Relaxed point defects in GaAs (Pnma)

Each is one defect in a periodic cell, named by the atoms that it adds and removes. Nearby atoms may have rearranged, and its site needn't be the most stable one. Unless it was free, the lattice is the bulk crystal's, which may come from another functional.

One As vacancy (As23Ga24, charge -3), relaxed in r2SCAN:
47
Lattice="-7.6995 0 6.8264 -7.6995 0 -6.8264 0 -12.1718 0" pbc="T T T"
Ga -8.878 -1.02 -4.196
Ga -8.929 -9.097 -4.098
As -6.418 -9.137 -4.117
As -6.385 -5.086 -4.108
As -6.365 -1.012 -4.127
Ga -8.904 -5.082 -4.026
As -9.061 -11.168 -2.724
Ga -6.549 -11.168 -2.665
Ga -6.463 -7.126 -2.676
As -8.985 -3.015 -2.688
Ga -6.441 -3.019 -2.715
As -8.997 -7.103 -2.614
Ga -1.561 -10.895 -1.272
As -4.907 -11.115 -0.926
As -12.959 -7.121 -0.766
As -12.906 -3.013 -0.761
As -12.887 -11.172 -0.721
Ga -10.381 -11.194 -0.671
Ga -10.382 -3.033 -0.684
As -5.068 -3.02 -0.707
Ga -2.516 -3.025 -0.655
Ga -10.417 -7.163 -0.629
As -5.195 -7.142 -0.596
Ga -2.658 -7.116 -0.566
As -2.269 -0.852 0.466
Ga -12.816 -5.062 0.622
Ga -4.797 -0.873 0.592
Ga -5.107 -9.307 0.722
As -2.506 -9.226 0.687
Ga -12.776 -9.143 0.67
As -10.306 -5.081 0.715
Ga -5.107 -5.041 0.711
Ga -12.678 -0.991 0.697
As -10.168 -1.029 0.747
As -10.288 -9.182 0.795
As -2.569 -5.049 0.797
As -6.253 -0.978 2.595
As -6.694 -9.33 2.747
As -6.498 -5.128 2.705
Ga -9.026 -4.997 2.815
Ga -8.873 -0.471 2.885
Ga -9.318 -9.637 3.135
Ga -6.541 -2.988 3.983
Ga -6.721 -7.227 4.057
As -9.213 -7.115 4.121
As -9.043 -2.851 4.053
Ga -6.771 -11.323 4.252

One As vacancy (As23Ga24, charge +1), relaxed in r2SCAN:
47
Lattice="-7.6995 0 6.8264 -7.6995 0 -6.8264 0 -12.1718 0" pbc="T T T"
As -6.465 -9.12 -4.179
As -6.459 -1.01 -4.176
Ga -8.967 -9.143 -4.101
As -6.436 -5.071 -4.147
Ga -8.964 -1.007 -4.104
Ga -8.947 -5.08 -4.018
Ga -6.563 -11.145 -2.809
Ga -6.499 -7.107 -2.756
Ga -6.489 -3.021 -2.766
As -9.067 -11.157 -2.675
As -8.997 -3.021 -2.657
As -9.004 -7.128 -2.65
Ga -2.525 -11.15 -0.997
As -5.111 -11.138 -0.895
As -12.899 -11.153 -0.682
As -12.798 -7.109 -0.738
As -5.16 -7.077 -0.736
As -12.802 -3.036 -0.738
As -5.153 -3.035 -0.745
Ga -10.35 -11.15 -0.611
Ga -10.287 -7.122 -0.597
Ga -2.642 -7.097 -0.609
Ga -2.639 -3.062 -0.612
Ga -10.289 -3.039 -0.61
Ga -5.061 -0.936 0.543
Ga -5.068 -9.169 0.56
As -2.53 -0.954 0.636
As -2.543 -9.194 0.652
Ga -12.769 -9.095 0.689
Ga -12.781 -5.07 0.668
Ga -5.106 -5.054 0.672
Ga -12.781 -1.038 0.678
As -10.267 -5.077 0.778
As -2.596 -5.077 0.797
As -10.274 -0.978 0.818
As -10.266 -9.174 0.854
As -6.444 -9.166 2.647
As -6.42 -0.972 2.647
As -6.419 -5.074 2.717
Ga -8.9 -5.064 2.759
Ga -8.949 -0.845 2.887
Ga -8.984 -9.353 2.962
Ga -5.917 -11.145 3.895
Ga -6.502 -7.129 4.111
Ga -6.488 -3.018 4.103
As -8.995 -7.163 4.197
As -8.982 -2.999 4.199

One As vacancy (As23Ga24, charge -1), relaxed in r2SCAN:
47
Lattice="-7.6995 0 6.8264 -7.6995 0 -6.8264 0 -12.1718 0" pbc="T T T"
Ga -8.937 -9.178 -4.208
As -6.421 -9.137 -4.192
As -6.435 -5.059 -4.16
As -6.506 -1.008 -4.189
Ga -8.952 -5.087 -3.98
Ga -9.007 -1.038 -4.037
Ga -6.578 -11.152 -2.784
Ga -6.467 -7.121 -2.787
Ga -6.49 -3.024 -2.753
As -9.082 -11.15 -2.674
As -8.982 -7.17 -2.672
As -9.001 -3.033 -2.575
Ga -2.592 -11.626 -1.197
As -5.12 -11.202 -0.866
As -12.936 -11.101 -0.791
As -5.016 -7.077 -0.845
As -12.831 -2.99 -0.762
Ga -2.467 -7.161 -0.68
As -12.769 -7.092 -0.747
As -5.185 -3.033 -0.706
Ga -10.381 -11.098 -0.588
Ga -10.262 -7.127 -0.586
Ga -2.658 -3.15 -0.526
Ga -10.31 -2.95 -0.508
As -2.316 -9.378 0.412
Ga -4.783 -9.155 0.473
Ga -5.1 -5.106 0.644
Ga -12.766 -5.042 0.641
Ga -12.847 -0.961 0.627
Ga -12.701 -9.119 0.667
Ga -5.226 -0.956 0.67
As -2.593 -5.192 0.832
As -10.247 -5.045 0.791
As -2.675 -1.069 0.784
As -10.174 -9.145 0.888
As -10.371 -0.887 0.965
As -6.132 -8.942 2.465
As -6.4 -4.951 2.692
As -6.732 -0.826 2.7
Ga -8.894 -5.094 2.805
Ga -8.67 -9.523 2.99
Ga -9.327 -0.686 3.33
Ga -6.294 -10.898 3.841
Ga -6.394 -7.035 4.025
As -8.89 -7.192 4.1
Ga -6.569 -2.889 4.084
As -9.067 -3.067 4.247

One As vacancy (As23Ga24, charge +2, atomic moments summing to 0.4 μB), relaxed in r2SCAN:
47
Lattice="-7.6995 0 6.8264 -7.6995 0 -6.8264 0 -12.1718 0" pbc="T T T"
As -6.443 -9.114 -4.159
As -6.431 -5.071 -4.15
As -6.442 -1.02 -4.161
Ga -8.943 -9.127 -4.065
Ga -8.935 -5.078 -4.062
Ga -8.944 -1.028 -4.062
Ga -6.528 -11.15 -2.814
Ga -6.506 -7.087 -2.758
Ga -6.496 -3.042 -2.767
As -9.032 -11.16 -2.687
As -9.003 -7.103 -2.668
As -8.995 -3.046 -2.667
As -5.201 -11.148 -0.8
As -12.868 -11.152 -0.68
Ga -10.318 -11.16 -0.652
As -12.806 -7.083 -0.718
As -5.182 -7.073 -0.737
As -12.811 -3.051 -0.72
Ga -10.31 -3.076 -0.652
Ga -2.685 -3.067 -0.651
As -5.179 -3.047 -0.744
Ga -2.701 -11.168 -0.603
Ga -10.307 -7.091 -0.646
Ga -2.685 -7.095 -0.647
Ga -5.094 -9.132 0.587
Ga -5.095 -0.988 0.584
Ga -12.8 -9.082 0.678
As -2.571 -9.119 0.735
Ga -12.762 -5.062 0.697
Ga -5.072 -5.055 0.677
As -2.572 -5.076 0.749
Ga -12.806 -1.047 0.674
As -10.288 -1.003 0.742
As -2.571 -1.04 0.735
As -10.28 -9.155 0.763
As -10.257 -5.079 0.768
Ga -8.85 -1.179 2.643
As -6.393 -9.122 2.688
Ga -8.864 -8.986 2.683
Ga -8.877 -5.069 2.734
As -6.395 -5.068 2.703
As -6.386 -1.006 2.692
Ga -5.985 -11.143 3.929
Ga -6.472 -7.071 4.134
Ga -6.473 -3.059 4.129
As -8.967 -7.095 4.206
As -8.97 -3.051 4.199

One As vacancy (As23Ga24, charge -2, atomic moments summing to 0.6 μB), relaxed in r2SCAN:
47
Lattice="-7.6995 0 6.8264 -7.6995 0 -6.8264 0 -12.1718 0" pbc="T T T"
Ga -8.879 -1.024 -4.177
Ga -8.909 -9.097 -4.126
As -6.404 -9.119 -4.113
As -6.381 -5.071 -4.088
As -6.374 -1.005 -4.107
Ga -8.898 -5.075 -4.046
As -9.084 -11.158 -2.748
Ga -6.581 -11.142 -2.675
As -9 -7.103 -2.651
Ga -6.468 -7.119 -2.671
As -9.003 -3.02 -2.695
Ga -6.468 -3.009 -2.687
Ga -1.38 -11.067 -1.061
As -4.925 -11.124 -0.961
As -12.939 -7.115 -0.757
As -12.934 -3.022 -0.754
Ga -10.372 -11.181 -0.688
Ga -10.405 -7.145 -0.664
Ga -10.408 -3.055 -0.71
As -12.87 -11.162 -0.648
As -5.178 -7.131 -0.598
Ga -2.645 -7.121 -0.614
As -5.133 -2.999 -0.645
Ga -2.596 -3.021 -0.65
As -2.346 -0.874 0.526
As -2.431 -9.24 0.618
Ga -12.818 -5.067 0.642
Ga -4.917 -0.819 0.604
Ga -5.027 -9.313 0.665
Ga -12.746 -9.111 0.701
As -10.312 -5.086 0.703
Ga -5.099 -5.049 0.739
Ga -12.709 -1.024 0.712
As -10.207 -1.038 0.705
As -10.252 -9.168 0.753
As -2.564 -5.064 0.773
As -6.569 -9.288 2.72
As -6.494 -5.088 2.733
As -6.416 -0.901 2.66
Ga -9.011 -5.047 2.775
Ga -9.002 -0.517 2.837
Ga -9.169 -9.689 2.991
Ga -6.621 -2.96 4.036
As -9.174 -7.208 4.09
Ga -6.68 -7.203 4.065
As -9.118 -2.885 4.058
Ga -6.634 -11.201 4.286

One As vacancy (As23Ga24, charge -4, atomic moments summing to 0.6 μB), loosely relaxed in r2SCAN:
47
Lattice="-7.6995 0 6.8264 -7.6995 0 -6.8264 0 -12.1718 0" pbc="T T T"
Ga -8.91 -1.047 -4.162
Ga -8.93 -9.097 -4.122
As -6.408 -9.137 -4.123
As -6.384 -5.079 -4.125
As -6.381 -1.001 -4.127
Ga -8.904 -5.086 -4.018
As -9.082 -11.165 -2.732
Ga -6.445 -7.12 -2.694
As -8.971 -3.042 -2.652
Ga -6.43 -3.017 -2.721
Ga -6.581 -11.158 -2.644
As -8.981 -7.11 -2.621
Ga -1.724 -11.037 -1.415
As -4.939 -11.113 -0.912
As -12.948 -7.131 -0.778
As -12.916 -3.017 -0.769
As -12.843 -11.171 -0.732
Ga -10.39 -3.027 -0.666
As -5.072 -3.007 -0.705
Ga -10.349 -11.188 -0.644
Ga -10.408 -7.146 -0.637
As -5.167 -7.126 -0.627
Ga -2.629 -7.125 -0.563
Ga -2.521 -3.032 -0.634
As -2.289 -0.876 0.51
Ga -12.818 -5.074 0.605
Ga -4.826 -0.867 0.62
Ga -5.057 -9.275 0.726
As -2.47 -9.253 0.653
Ga -12.735 -9.155 0.673
As -10.309 -5.074 0.729
Ga -5.112 -5.04 0.693
Ga -12.678 -0.985 0.695
As -10.24 -9.152 0.787
As -2.572 -5.063 0.808
As -10.167 -1.035 0.77
As -6.297 -0.94 2.614
As -6.621 -9.32 2.716
As -6.495 -5.113 2.692
Ga -9.029 -5.001 2.839
Ga -8.934 -0.439 2.951
Ga -9.252 -9.636 3.106
Ga -6.705 -7.234 4.028
Ga -6.551 -2.97 3.968
As -9.2 -7.113 4.12
As -9.055 -2.86 4.072
Ga -6.83 -11.269 4.304

One Ga vacancy (As24Ga23, charge -3), relaxed in r2SCAN:
47
Lattice="-7.6995 0 6.8264 -7.6995 0 -6.8264 0 -12.1718 0" pbc="T T T"
As -6.359 -5.054 -4.187
Ga -8.721 -9.274 -3.96
As -6.22 -9.299 -3.983
Ga -8.873 -5.084 -4.026
Ga -8.752 -0.901 -3.982
As -6.254 -0.807 -3.997
Ga -6.376 -7.151 -2.851
Ga -6.385 -2.951 -2.856
As -8.913 -7.132 -2.668
As -8.919 -3.028 -2.672
As -8.882 -11.18 -2.444
As -5.233 -11.151 -0.922
Ga -10.56 -11.169 -0.778
As -12.826 -7.084 -0.825
As -12.825 -3.028 -0.83
As -13.047 -11.146 -0.662
Ga -10.291 -7.129 -0.677
As -5.115 -7.13 -0.73
Ga -10.292 -3.022 -0.679
As -5.126 -3.006 -0.736
Ga -2.761 -11.156 -0.63
Ga -2.612 -7.153 -0.585
Ga -2.625 -3.006 -0.601
Ga -5.014 -9.261 0.624
Ga -12.796 -5.053 0.571
Ga -5.04 -5.065 0.613
Ga -5.02 -0.869 0.618
As -10.355 -9.145 0.717
Ga -12.903 -9.041 0.708
As -10.277 -5.074 0.715
Ga -12.906 -1.073 0.709
As -10.362 -1.007 0.724
As -2.47 -9.162 0.839
As -2.518 -5.073 0.767
As -2.481 -0.992 0.819
As -6.437 -9.138 2.628
As -6.443 -5.067 2.613
As -6.439 -0.99 2.628
Ga -8.97 -9.158 2.71
Ga -8.97 -0.993 2.713
Ga -8.966 -5.081 2.757
Ga -6.505 -7.099 4.013
Ga -6.508 -3.026 4.009
Ga -6.562 -11.146 4.079
As -9.018 -3.033 4.149
As -9.061 -11.158 4.156
As -9.014 -7.119 4.158

One Ga vacancy (As24Ga23, charge -2, atomic moments summing to 0.6 μB), loosely relaxed in r2SCAN:
47
Lattice="-7.6995 0 6.8264 -7.6995 0 -6.8264 0 -12.1718 0" pbc="T T T"
As -6.352 -5.055 -4.171
As -6.312 -9.192 -4.072
Ga -8.853 -5.073 -4.055
As -6.31 -0.862 -4.052
Ga -8.787 -9.273 -3.974
Ga -8.794 -0.89 -4.014
Ga -6.393 -7.127 -2.755
Ga -6.428 -2.969 -2.791
As -8.911 -7.127 -2.669
As -8.938 -3.023 -2.678
As -8.842 -11.183 -2.441
As -5.219 -11.124 -0.907
Ga -10.529 -11.185 -0.783
As -12.826 -7.097 -0.804
As -12.832 -3.054 -0.817
As -13.017 -11.175 -0.693
Ga -10.293 -7.134 -0.673
As -5.088 -7.122 -0.699
Ga -10.306 -3.021 -0.676
As -5.119 -3.006 -0.729
Ga -2.749 -11.146 -0.65
Ga -2.587 -7.134 -0.588
Ga -2.619 -2.997 -0.614
Ga -5.012 -9.257 0.65
Ga -12.772 -5.073 0.594
Ga -5.038 -5.06 0.641
Ga -5.047 -0.88 0.614
As -10.32 -9.159 0.709
Ga -12.837 -9.098 0.67
As -10.261 -5.077 0.713
Ga -12.894 -1.082 0.687
As -10.359 -1.009 0.728
As -2.475 -9.16 0.819
As -2.518 -5.061 0.765
As -2.52 -0.982 0.806
As -6.435 -9.134 2.639
As -6.432 -5.066 2.634
As -6.447 -0.987 2.624
Ga -8.961 -9.156 2.721
Ga -8.971 -0.997 2.715
Ga -8.954 -5.079 2.759
Ga -6.502 -7.103 4.028
Ga -6.505 -3.023 4.016
As -9.058 -11.161 4.149
Ga -6.564 -11.146 4.069
As -9.011 -3.032 4.149
As -9.006 -7.118 4.158

One interstitial As atom (As25Ga24, charge +1), loosely relaxed in r2SCAN:
49
Lattice="-7.6995 0 6.8264 -7.6995 0 -6.8264 0 -12.1718 0" pbc="T T T"
As -6.296 -9.046 -4.065
Ga -8.931 -5.111 -4.08
As -6.433 -5.045 -4.123
Ga -8.955 -1.083 -4.135
As -6.463 -0.99 -4.144
Ga -9.21 -9.19 -3.99
As -9.1 -11.23 -2.697
Ga -6.6 -11.152 -2.728
Ga -6.482 -7.017 -2.692
As -9.038 -3.081 -2.694
Ga -6.528 -3.016 -2.741
As -9.015 -7.161 -2.643
As -12.904 -11.284 -0.803
As -5.121 -11.153 -0.796
Ga -2.579 -11.193 -0.754
As -5.124 -3.069 -0.783
As -12.903 -7.138 -0.681
As -5.092 -7.095 -0.736
Ga -2.579 -7.091 -0.719
As -12.883 -3.086 -0.722
Ga -10.388 -3.076 -0.694
Ga -2.615 -3.071 -0.721
Ga -10.403 -11.188 -0.635
Ga -10.425 -7.123 -0.619
Ga -13.174 -9.277 0.459
As -2.465 -9.151 0.634
Ga -4.977 -9.141 0.613
Ga -5.01 -5.064 0.65
Ga -5.042 -1.031 0.579
Ga -12.77 -5.087 0.712
As -10.264 -5.084 0.733
As -2.513 -5.083 0.702
Ga -12.77 -1.056 0.711
As -10.276 -1.061 0.718
As -2.545 -1.031 0.66
As -10.109 -9.17 0.768
As -11.678 -9.972 2.551
As -6.359 -5.083 2.645
As -6.384 -1.077 2.583
Ga -8.67 -9.137 2.726
As -6.177 -9.14 2.708
Ga -8.869 -5.106 2.717
Ga -8.891 -1.053 2.7
Ga -6.402 -11.238 3.949
As -8.908 -11.184 4.079
As -8.918 -7.124 4.109
Ga -6.42 -7.084 4.052
As -8.975 -3.069 4.098
Ga -6.475 -3.062 4.052

One interstitial As atom (As25Ga24, charge +3), loosely relaxed in r2SCAN:
49
Lattice="-7.6995 0 6.8264 -7.6995 0 -6.8264 0 -12.1718 0" pbc="T T T"
Ga -8.885 -9.173 -3.979
As -6.304 -9.182 -4.017
Ga -8.934 -5.114 -3.983
As -6.449 -5.109 -4.033
Ga -8.93 -1.066 -3.987
As -6.445 -1.078 -4.05
Ga -6.473 -11.239 -2.67
Ga -6.491 -7.123 -2.663
As -8.998 -11.186 -2.591
As -9.019 -7.166 -2.58
As -9.046 -3.085 -2.613
Ga -6.534 -3.087 -2.623
As -5.004 -11.204 -0.752
As -12.934 -11.206 -0.666
As -5.019 -7.128 -0.748
As -12.961 -3.076 -0.692
Ga -10.468 -3.088 -0.69
Ga -10.384 -11.252 -0.597
Ga -2.464 -11.271 -0.636
As -12.953 -7.109 -0.638
Ga -10.408 -7.113 -0.581
Ga -2.48 -7.102 -0.643
As -5.167 -3.08 -0.631
Ga -2.665 -3.101 -0.608
Ga -13.396 -9.164 0.522
Ga -4.691 -9.164 0.541
As -2.211 -9.181 0.644
As -10.375 -5.083 0.748
Ga -5.028 -5.144 0.701
Ga -12.875 -1.083 0.746
Ga -5.019 -1.014 0.697
As -9.879 -9.184 0.781
As -2.515 -5.121 0.793
Ga -12.873 -5.049 0.766
As -10.38 -1.096 0.752
As -2.511 -1.075 0.794
Ga -7.915 -9.076 2.137
Ga -8.986 -5.098 2.695
As -6.479 -5.105 2.684
Ga -8.979 -1.09 2.696
As -6.472 -1.068 2.674
As -5.644 -9.164 2.806
As -10.563 -9.218 3.259
Ga -6.388 -11.201 4.013
As -9.016 -11.105 4.001
As -9.019 -7.272 3.963
Ga -6.361 -7.124 4.035
Ga -6.59 -3.083 4.13
As -9.073 -3.099 4.16

One interstitial As atom (As25Ga24, charge -1), loosely relaxed in r2SCAN:
49
Lattice="-7.6995 0 6.8264 -7.6995 0 -6.8264 0 -12.1718 0" pbc="T T T"
As -6.692 -9.157 -4.176
As -6.453 -5.118 -4.2
Ga -8.948 -1.123 -4.18
As -6.434 -1.055 -4.213
Ga -9.129 -9.18 -4.059
Ga -8.975 -5.096 -4.129
As -9.151 -11.298 -2.814
Ga -6.639 -11.2 -2.8
Ga -6.639 -7.136 -2.784
Ga -6.528 -3.083 -2.826
As -9.147 -7.095 -2.744
As -9.02 -3.093 -2.705
As -5.219 -11.178 -0.804
As -5.237 -7.132 -0.786
As -5.213 -3.077 -0.802
Ga -10.336 -11.16 -0.717
Ga -2.674 -11.224 -0.652
As -12.805 -11.1 -0.678
As -12.779 -7.122 -0.661
Ga -2.698 -3.098 -0.737
As -12.797 -3.042 -0.736
Ga -10.296 -7.221 -0.616
Ga -2.709 -7.132 -0.645
Ga -10.276 -3.081 -0.619
As -9.264 -9.23 0.28
Ga -5.187 -9.153 0.642
Ga -5.141 -5.092 0.615
Ga -5.13 -1.041 0.596
As -2.695 -9.174 0.72
Ga -12.943 -9.076 0.745
Ga -12.715 -5.058 0.676
As -2.641 -5.087 0.708
As -2.635 -1.101 0.687
Ga -12.694 -0.992 0.661
As -10.202 -1.013 0.731
As -10.213 -5.137 0.762
As -11.018 -9.873 1.967
As -6.452 -9.151 2.72
As -6.384 -5.097 2.693
As -6.379 -1.027 2.665
Ga -8.893 -5.083 2.786
Ga -8.892 -0.948 2.789
Ga -9.059 -9.103 3.099
Ga -6.307 -11.184 4.079
Ga -6.352 -7.131 4.094
As -8.98 -3.029 4.13
Ga -6.459 -3.047 4.08
As -8.878 -7.012 4.314
As -8.799 -11.216 4.356

One interstitial As atom (As25Ga24, charge -3), loosely relaxed in r2SCAN:
49
Lattice="-7.6995 0 6.8264 -7.6995 0 -6.8264 0 -12.1718 0" pbc="T T T"
As -7.52 -11.152 -6.228
As -6.292 -9.071 -4.12
As -6.466 -5.096 -4.126
As -6.275 -1.089 -4.126
Ga -8.774 -9.17 -4.009
Ga -8.772 -1.041 -3.998
Ga -8.951 -5.101 -3.896
Ga -6.361 -11.169 -2.77
Ga -6.458 -7.095 -2.702
Ga -6.428 -3.077 -2.723
As -8.82 -11.185 -2.595
As -8.989 -7.14 -2.526
As -8.964 -3.058 -2.525
As -12.385 -11.171 -1.252
As -4.885 -11.159 -0.849
As -12.974 -7.185 -0.764
As -12.967 -2.979 -0.77
As -5.081 -7.071 -0.728
As -5.076 -3.089 -0.729
Ga -10.433 -7.237 -0.553
Ga -2.577 -7.13 -0.575
Ga -10.418 -2.973 -0.558
Ga -2.573 -3.04 -0.577
Ga -9.992 -11.198 -0.52
Ga -2.077 -11.172 -0.422
Ga -13.445 -9.46 0.24
Ga -13.464 -0.693 0.229
Ga -5.072 -9.156 0.562
Ga -12.938 -5.078 0.605
Ga -5.06 -0.989 0.559
Ga -5.024 -5.079 0.692
As -10.485 -9.236 0.849
As -10.423 -5.1 0.754
As -2.518 -5.085 0.836
As -10.461 -0.98 0.848
As -2.586 -9.111 0.878
As -2.576 -1.053 0.877
As -6.455 -9.105 2.53
As -6.436 -1.083 2.53
As -6.518 -5.093 2.589
Ga -8.955 -9.171 2.686
Ga -8.932 -1.046 2.679
Ga -9.066 -5.105 2.787
Ga -6.388 -11.178 3.857
Ga -6.511 -7.107 3.99
Ga -6.508 -3.078 3.991
As -8.88 -11.192 4.114
As -9.016 -7.152 4.164
As -9.011 -3.055 4.167

One interstitial As atom (As25Ga24, charge +2, atomic moments summing to 0.5 μB), loosely relaxed in r2SCAN:
49
Lattice="-7.6995 0 6.8264 -7.6995 0 -6.8264 0 -12.1718 0" pbc="T T T"
Ga -8.943 -9.214 -3.959
As -6.42 -9.191 -3.984
Ga -8.981 -5.161 -3.997
As -6.479 -5.135 -4.008
Ga -8.956 -1.103 -4.017
As -6.461 -1.085 -4.04
As -9.073 -11.243 -2.607
Ga -6.551 -11.246 -2.645
As -9.146 -7.188 -2.594
Ga -6.624 -7.143 -2.625
As -9.097 -3.117 -2.628
Ga -6.588 -3.103 -2.624
As -5.051 -11.266 -0.734
Ga -2.521 -11.329 -0.719
As -12.939 -11.183 -0.668
Ga -10.48 -3.093 -0.656
Ga -10.376 -11.183 -0.561
As -12.951 -7.151 -0.572
Ga -2.563 -7.186 -0.606
As -12.975 -3.092 -0.628
As -5.21 -3.115 -0.634
Ga -2.708 -3.134 -0.644
Ga -10.416 -7.22 -0.497
As -5.328 -7.213 -0.55
As -2.177 -9.266 0.624
Ga -13.417 -9.191 0.587
Ga -4.614 -9.329 0.673
As -9.406 -9.171 0.685
Ga -5.049 -1.07 0.727
As -2.572 -5.159 0.767
Ga -12.852 -5.095 0.811
As -10.354 -5.115 0.771
Ga -5.066 -5.118 0.781
Ga -12.854 -1.053 0.76
As -10.357 -1.067 0.759
As -2.537 -1.109 0.761
Ga -7.171 -8.055 1.175
Ga -8.951 -1.059 2.707
As -6.444 -1.066 2.72
Ga -8.99 -5.124 2.753
As -6.479 -5.123 2.769
As -5.61 -9.127 2.902
As -10.262 -9.202 3.019
As -8.987 -11.099 4.014
Ga -6.474 -11.122 3.98
As -9.047 -7.264 4.062
Ga -6.464 -7.172 4.122
As -9.086 -3.081 4.156
Ga -6.596 -3.069 4.177

One interstitial As atom (As25Ga24, charge -2, atomic moments summing to 0.5 μB), loosely relaxed in r2SCAN:
49
Lattice="-7.6995 0 6.8264 -7.6995 0 -6.8264 0 -12.1718 0" pbc="T T T"
As -7.412 -11.171 -6.537
As -6.339 -9.106 -4.153
As -6.47 -5.091 -4.152
As -6.327 -1.069 -4.162
Ga -8.836 -9.127 -3.961
Ga -8.83 -1.059 -3.965
Ga -8.962 -5.101 -3.916
Ga -6.345 -11.177 -2.772
Ga -6.441 -7.103 -2.742
Ga -6.428 -3.068 -2.742
As -8.804 -11.179 -2.582
As -8.971 -7.124 -2.51
As -8.955 -3.066 -2.525
As -12.36 -11.129 -1.3
As -4.889 -11.166 -0.846
As -12.95 -7.168 -0.778
As -5.078 -7.093 -0.755
As -12.931 -2.985 -0.792
As -5.082 -3.076 -0.742
Ga -2.577 -7.141 -0.557
Ga -2.581 -3.05 -0.554
Ga -10.406 -3.006 -0.563
Ga -9.994 -11.194 -0.517
Ga -10.427 -7.232 -0.547
Ga -2.148 -11.184 -0.369
Ga -13.284 -9.413 0.293
Ga -13.202 -0.72 0.299
Ga -5.104 -9.163 0.562
Ga -12.918 -5.07 0.595
Ga -5.097 -0.99 0.568
Ga -5.065 -5.086 0.661
As -10.406 -5.108 0.769
As -2.558 -5.096 0.845
As -10.46 -0.993 0.837
As -10.476 -9.236 0.86
As -2.616 -9.118 0.915
As -2.613 -1.066 0.915
As -6.492 -9.104 2.527
As -6.499 -1.075 2.524
As -6.524 -5.089 2.587
Ga -8.985 -9.154 2.735
Ga -8.998 -1.048 2.744
Ga -9.06 -5.103 2.806
Ga -6.412 -11.177 3.849
Ga -6.499 -7.107 3.982
Ga -6.5 -3.067 3.982
As -8.92 -11.185 4.161
As -9.002 -7.142 4.196
As -9.005 -3.061 4.201

One interstitial Ga atom (As48Ga49, charge +1), relaxed in r2SCAN:
97
Lattice="7.6995 -12.1718 0 -7.6995 -12.1718 0 7.6995 0 -13.6529" pbc="T T T"
Ga 7.739 -23.385 -13.058
Ga 10.32 -17.241 -13.014
Ga 2.682 -13.234 -13.009
Ga 10.281 -13.197 -13.027
Ga 2.673 -9.092 -13.008
Ga 10.282 -9.119 -13.025
Ga 10.32 -5.079 -13.015
As 5.129 -17.249 -12.906
As 5.165 -13.203 -12.908
As 12.809 -13.191 -12.91
As 5.159 -9.12 -12.908
As 12.806 -9.129 -12.908
As 5.128 -5.073 -12.91
As 8.974 -17.242 -11.006
As 1.259 -13.176 -11.027
As 8.983 -13.19 -10.993
As 1.263 -9.14 -11.019
As 8.981 -9.128 -10.994
As 8.971 -5.077 -11.009
Ga 6.416 -21.275 -10.862
Ga 6.467 -17.231 -10.894
Ga 6.477 -13.186 -10.872
Ga 6.476 -9.133 -10.874
Ga 6.464 -5.094 -10.898
Ga 6.4 -1.054 -10.852
Ga 1.202 -15.232 -9.607
Ga 8.921 -15.22 -9.601
Ga 1.214 -11.159 -9.594
Ga 8.92 -11.158 -9.603
Ga 1.206 -7.087 -9.604
Ga 8.921 -7.097 -9.602
As 6.398 -19.251 -9.485
As 6.412 -15.213 -9.49
As -1.296 -11.162 -9.499
As 6.41 -11.158 -9.487
As 6.411 -7.106 -9.488
As 6.394 -3.077 -9.481
As 2.554 -19.262 -7.587
As 2.554 -15.202 -7.599
As 2.56 -11.157 -7.591
As 10.253 -11.157 -7.586
As 2.556 -7.11 -7.595
As 2.553 -3.049 -7.584
Ga 5.061 -19.262 -7.468
Ga 5.067 -15.21 -7.478
Ga -2.639 -11.158 -7.473
Ga 5.074 -11.158 -7.471
Ga 5.068 -7.108 -7.475
Ga 5.058 -3.055 -7.461
Ga 2.619 -21.297 -6.2
Ga 2.612 -17.232 -6.197
Ga 2.611 -13.183 -6.195
Ga 10.318 -13.188 -6.196
Ga 2.612 -9.133 -6.192
Ga 2.613 -5.081 -6.193
As 5.128 -21.298 -6.088
As 5.123 -17.234 -6.081
As -2.572 -13.19 -6.086
As 5.123 -13.186 -6.076
As 5.124 -9.134 -6.074
As 5.124 -5.085 -6.077
As 1.278 -21.294 -4.183
As 1.279 -17.244 -4.178
As 1.268 -13.19 -4.182
As 8.976 -13.195 -4.181
As 1.266 -9.128 -4.181
As 1.277 -5.075 -4.176
Ga -1.232 -17.248 -4.065
Ga 6.465 -17.24 -4.068
Ga -1.242 -13.191 -4.068
Ga 6.464 -13.188 -4.059
Ga -1.244 -9.124 -4.068
Ga 6.466 -9.127 -4.057
Ga 1.251 -23.33 -2.821
Ga 1.22 -19.27 -2.78
Ga 1.216 -15.216 -2.785
Ga 1.2 -11.158 -2.8
Ga 1.214 -7.102 -2.784
Ga 1.219 -3.049 -2.781
As -1.287 -19.272 -2.665
As -1.291 -15.218 -2.674
As 6.411 -15.215 -2.667
As -1.316 -11.158 -2.678
As -1.294 -7.097 -2.674
As 6.41 -11.159 -2.65
As 2.565 -19.261 -0.767
As -5.13 -15.232 -0.771
As 2.559 -15.218 -0.769
As -5.138 -11.16 -0.766
As 2.484 -11.158 -0.755
As 2.56 -7.099 -0.77
Ga -2.629 -19.268 -0.657
Ga -2.619 -15.233 -0.662
Ga 5.069 -15.223 -0.658
Ga 4.969 -11.156 -0.692
Ga -2.625 -7.09 -0.662
Ga -2.58 -11.16 -0.626
